Relaxed structures: MoSe2 on HfS3

In the stack, the two sheets are strained by up to about 3% to share a cell.

The stack (Hf16Mo15S48Se30), relaxed in r2SCAN+rVV10:
109
Lattice="10.0713 0 0 -5.0356 14.3407 0 0 0 26.6232" pbc="T T F"
S 2.169 0.896 6.99
S 4.239 0.897 6.998
S 7.204 0.896 6.991
S 9.275 0.897 6.997
S -0.799 4.482 6.997
S 2.167 4.482 6.992
S 4.237 4.482 6.997
S 7.203 4.481 6.992
S -0.794 8.067 6.998
S 2.171 8.065 6.99
S 4.242 8.066 6.998
S 7.207 8.065 6.99
S -2.865 11.651 6.991
S -0.795 11.651 6.998
S 2.17 11.652 6.991
S 4.241 11.652 6.998
Hf 3.202 2.689 8.548
Hf 8.238 2.689 8.548
Hf -1.834 6.274 8.548
Hf 3.202 6.274 8.549
Hf -1.835 9.859 8.549
Hf 3.201 9.859 8.548
Hf -1.834 13.445 8.548
Hf 3.202 13.445 8.549
S 0.686 2.688 9.465
S 5.721 2.691 9.465
S 0.683 6.274 9.464
S 5.72 6.273 9.466
S 0.683 9.859 9.464
S 5.717 9.859 9.463
S -4.351 13.446 9.466
S 0.684 13.444 9.465
S 3.2 0.898 10.405
S 8.237 0.898 10.404
S 3.202 4.481 10.405
S 8.236 4.481 10.406
S -1.835 8.065 10.405
S 3.2 8.067 10.406
S -1.836 11.653 10.406
S 3.199 11.651 10.407
Hf 0.684 0.897 11.326
Hf 5.716 0.898 11.32
Hf 0.681 4.479 11.32
Hf 5.719 4.48 11.325
Hf 0.683 8.066 11.322
Hf 5.719 8.065 11.321
Hf 0.683 11.653 11.323
Hf 5.717 11.654 11.32
S -0.357 2.687 12.876
S 1.712 2.694 12.885
S 4.68 2.687 12.877
S 6.749 2.682 12.88
S -0.351 6.271 12.875
S 1.719 6.264 12.861
S 4.677 6.272 12.869
S 6.747 6.275 12.892
S -3.313 9.862 12.855
S -0.357 9.86 12.866
S 1.713 9.86 12.89
S 4.689 9.86 12.874
S -3.324 13.442 12.89
S -0.353 13.447 12.878
S 4.677 13.447 12.874
S 1.717 13.454 12.869
Se 1.988 1.123 16.307
Se 5.347 1.122 16.305
Se 8.701 1.122 16.305
Se 0.311 3.998 16.308
Se 3.665 3.997 16.306
Se 7.023 3.999 16.31
Se -1.371 6.866 16.317
Se 1.989 6.868 16.321
Se 5.348 6.867 16.321
Se -3.047 9.728 16.327
Se 0.312 9.726 16.326
Se 3.663 9.726 16.322
Se -1.371 12.59 16.315
Se 1.989 12.591 16.318
Se 5.348 12.59 16.317
Mo 0.309 0.173 17.96
Mo 3.667 0.172 17.959
Mo 7.025 0.173 17.961
Mo 1.989 3.041 17.958
Mo 5.344 3.042 17.957
Mo 8.702 3.041 17.957
Mo 0.309 5.911 17.965
Mo 3.667 5.91 17.965
Mo 7.025 5.911 17.967
Mo -1.368 8.777 17.972
Mo 1.99 8.779 17.974
Mo 5.344 8.779 17.972
Mo -3.046 11.645 17.97
Mo 0.309 11.646 17.969
Mo 3.667 11.644 17.968
Se 1.989 1.125 19.61
Se 5.345 1.125 19.609
Se 8.703 1.125 19.61
Se 0.309 3.99 19.61
Se 3.667 3.99 19.611
Se 7.024 3.99 19.61
Se -1.368 6.86 19.618
Se 1.989 6.859 19.618
Se 5.345 6.86 19.617
Se -3.047 9.729 19.621
Se 0.31 9.73 19.621
Se 3.668 9.73 19.622
Se -1.368 12.6 19.616
Se 1.989 12.599 19.616
Se 5.346 12.599 19.615
